Relaxed crystal structures

PaIrGe (Pnma), relaxed in r2SCAN:
{"group": "Pnma", "cell": {"a": 6.976, "b": 4.311, "c": 7.624}, "sites": [["Pa", "4c", -0.0068, 0.25, 0.2047], ["Ir", "4c", 0.2295, 0.25, 0.5855], ["Ge", "4c", 0.3174, 0.25, 0.9145]]}

PaPtGe (Pnma), relaxed in r2SCAN:
{"group": "Pnma", "cell": {"a": 7.029, "b": 4.423, "c": 7.64}, "sites": [["Pa", "4c", -0.0053, 0.25, 0.2112], ["Pt", "4c", 0.2092, 0.25, 0.5809], ["Ge", "4c", 0.3006, 0.25, 0.9101]]}

PaPtGe (P63mc), relaxed in r2SCAN:
{"group": "P6_3mc", "cell": {"a": 4.347, "c": 7.528}, "sites": [["Pa", "2a", 0, 0, 0], ["Pt", "2b", "1/3", "2/3", 0.2865], ["Ge", "2b", "1/3", "2/3", 0.7324]]}

PaPtGe (P63/mmc), relaxed in r2SCAN:
{"group": "P6_3/mmc", "cell": {"a": 4.288, "c": 15.384}, "sites": [["Pa", "2a", 0, 0, 0], ["Pa", "2b", 0, 0, 0.25], ["Pt", "4f", "1/3", "2/3", 0.1453], ["Ge", "4f", "1/3", "2/3", 0.6133]]}

PaPtGe (P-6m2), relaxed in r2SCAN:
{"group": "P-6m2", "cell": {"a": 4.301, "c": 3.763}, "sites": [["Pa", "1a", 0, 0, 0], ["Pt", "1d", "1/3", "2/3", 0.5], ["Ge", "1f", "2/3", "1/3", 0.5]]}

PaPtGe (P3m1), relaxed in r2SCAN:
{"group": "P3m1", "cell": {"a": 4.283, "c": 3.805}, "sites": [["Pa", "1a", 0, 0, 0], ["Pt", "1b", "1/3", "2/3", 0.5549], ["Ge", "1c", "2/3", "1/3", 0.4632]]}

PaPtGe (Imm2), relaxed in r2SCAN:
{"group": "Imm2", "cell": {"a": 4.316, "b": 7.305, "c": 7.521}, "sites": [["Pa", "2a", 0, 0, 0.54], ["Pa", "2b", 0, 0.5, 0.4816], ["Pt", "4d", 0, 0.2063, 0.1829], ["Ge", "4d", 0, 0.2697, 0.8529]]}

PaPtGe (F-43m), relaxed in r2SCAN:
{"group": "F-43m", "cell": {"a": 6.483}, "sites": [["Pa", "4a", 0, 0, 0], ["Pt", "4c", 0.25, 0.25, 0.25], ["Ge", "4b", 0.5, 0.5, 0.5]]}

PaPtGe (Cm), no spin, relaxed in r2SCAN:
{"group": "Cm", "cell": {"a": 10.597, "b": 4.297, "c": 7.472, "beta": 135.34}, "sites": [["Pa", "2a", 0, 0, 0.47], ["Pa", "2a", 0.5063, 0, 0.0235], ["Pt", "2a", 0.238, 0, 0.0613], ["Pt", "2a", 0.819, 0, 0.6402], ["Ge", "2a", 0.2469, 0, 0.4085], ["Ge", "2a", 0.7197, 0, 0.8645]]}
